Relaxed crystal structures

Mg2ZnSe2S (Cmc21), relaxed in r2SCAN:
{"group": "Cmc2_1", "cell": {"a": 12.335, "b": 7.063, "c": 6.575}, "sites": [["Mg", "8b", 0.1598, 0.1744, 0], ["Zn", "4a", 0, 0.3483, 0.4813], ["Se", "8b", 0.1596, 0.1752, 0.6086], ["S", "4a", 0, 0.3472, 0.1233]]}

Mg2ZnO3 (Cmc21), relaxed in r2SCAN:
{"group": "Cmc2_1", "cell": {"a": 9.782, "b": 5.646, "c": 5.13}, "sites": [["Zn", "4a", 0, 0.3324, 0.5], ["Mg", "8b", 0.3337, 0.3321, 0.5021], ["O", "4a", 0, 0.3329, 0.8888], ["O", "8b", 0.3323, 0.3352, 0.8878]]}

Mg2ZnO3 (Cmc21), relaxed in HSEsol:
{"group": "Cmc2_1", "cell": {"a": 9.73, "b": 5.617, "c": 5.088}, "sites": [["Zn", "4a", 0, 0.3326, 0.5], ["Mg", "8b", 0.3338, 0.332, 0.5016], ["O", "4a", 0, 0.3335, 0.8887], ["O", "8b", 0.3326, 0.3349, 0.8886]]}
